Relaxed structures: I41md TaP(001) on Im-3m W(110)

4 cells of TaP(001) on 6 of W(110), with [1-10] along [1-10]; the film is strained by +1.0% and −4.8% in the plane and +2.1% along its normal. The learned potential PET-MAD placed the film on the substrate, for up to three pairs of terminations. DFT then relaxed up to 6 Å on each side of the interface, with the rest of the substrate held and the rest of the film rigid, and the same atoms of each slab alone.

The interface (20 P, 20 Ta and 36 W atoms), relaxed in r2SCAN+rVV10:
76
Lattice="-3.6475 2.5792 0 -5.4713 -7.7376 0 0 0 40.32" pbc="T T F"
W -7.294 -6.445 7.191
W -4.558 -6.445 7.191
W -5.47 -3.866 7.191
W -2.735 -3.866 7.191
W -3.647 -1.287 7.191
W -0.911 -1.287 7.191
W -5.47 -7.736 9.342
W -6.382 -5.157 9.342
W -3.646 -5.157 9.342
W -4.558 -2.578 9.342
W -1.822 -2.578 9.342
W -2.734 0.001 9.342
W -4.559 -6.448 11.57
W -5.471 -3.869 11.57
W -2.736 -3.869 11.57
W -3.648 -1.29 11.57
W -0.912 -1.29 11.57
W -1.824 1.29 11.57
W -6.396 -5.174 13.793
W -3.648 -5.158 13.77
W -4.547 -2.563 13.793
W -1.814 -2.564 13.816
W -2.736 0 13.839
W -0.011 -0.015 13.815
W -5.472 -3.868 15.925
W -4.584 -6.48 15.987
W -2.713 -3.836 15.987
W -3.638 -1.273 16.095
W -1.835 1.274 16.094
W -0.913 -1.289 16.163
W -3.649 -5.158 17.992
W -6.338 -5.091 18.209
W -4.607 -2.644 18.209
W -5.444 -7.685 18.379
W -5.502 -0.05 18.379
W -2.737 0.001 18.471
Ta -3.65 -5.154 20.557
Ta -6.885 -5.879 20.667
Ta -4.061 -1.852 20.666
Ta -0.914 -1.286 20.677
P -8.648 -4.509 21.592
P -5.474 -3.865 21.563
P -2.299 -3.222 21.592
P -2.737 0.003 21.628
Ta -7.055 -4.195 23.503
Ta -3.892 -3.536 23.502
Ta -4.344 -0.318 23.52
Ta -1.131 0.325 23.52
P -5.236 -5.478 24.502
P -5.71 -2.252 24.502
P -2.514 -1.608 24.509
P -2.961 1.615 24.509
Ta -5.017 -7.089 26.416
Ta -5.473 -3.865 26.416
Ta -2.281 -3.22 26.416
Ta -2.737 0.003 26.416
P -6.84 -5.8 27.406
P -3.648 -5.155 27.406
P -4.104 -1.931 27.406
P -0.913 -1.286 27.406
Ta -5.242 -5.483 29.292
Ta -5.698 -2.259 29.292
Ta -2.507 -1.614 29.292
Ta -2.963 1.61 29.292
P -7.065 -4.192 30.294
P -3.873 -3.547 30.294
P -4.329 -0.323 30.294
P -1.138 0.321 30.294
Ta -6.835 -5.806 32.228
Ta -7.291 -2.582 32.228
Ta -4.099 -1.938 32.228
Ta -4.555 1.286 32.228
P -8.66 -4.516 33.207
P -5.469 -3.871 33.207
P -5.925 -0.648 33.207
P -2.733 -0.003 33.207

The strained slab of I41md TaP(001) alone (20 P and 20 Ta atoms), relaxed in r2SCAN+rVV10:
40
Lattice="-3.6475 2.5792 0 -5.4713 -7.7376 0 0 0 25.6" pbc="T T F"
Ta -6.839 -5.796 6.516
Ta -3.646 -5.151 6.516
Ta -4.103 -1.928 6.516
Ta -0.911 -1.282 6.516
P -5.015 -7.085 7.4
P -5.471 -3.862 7.4
P -2.279 -3.216 7.4
P -2.735 0.007 7.4
Ta -7.066 -4.184 9.3
Ta -3.875 -3.539 9.3
Ta -4.331 -0.315 9.3
Ta -1.139 0.329 9.3
P -5.243 -5.474 10.299
P -5.699 -2.25 10.298
P -2.507 -1.605 10.299
P -2.963 1.619 10.298
Ta -5.015 -7.086 12.194
Ta -5.471 -3.862 12.194
Ta -2.279 -3.217 12.194
Ta -2.735 0.007 12.194
P -6.838 -5.796 13.184
P -3.646 -5.151 13.184
P -4.102 -1.927 13.184
P -0.91 -1.283 13.184
Ta -5.24 -5.479 15.07
Ta -5.696 -2.255 15.07
Ta -2.505 -1.611 15.07
Ta -2.96 1.613 15.07
P -7.062 -4.189 16.072
P -3.871 -3.544 16.072
P -4.327 -0.32 16.072
P -1.135 0.325 16.072
Ta -6.832 -5.803 18.006
Ta -7.288 -2.579 18.006
Ta -4.097 -1.934 18.006
Ta -4.553 1.29 18.006
P -8.658 -4.513 18.985
P -5.466 -3.868 18.985
P -5.922 -0.644 18.985
P -2.731 0.001 18.985
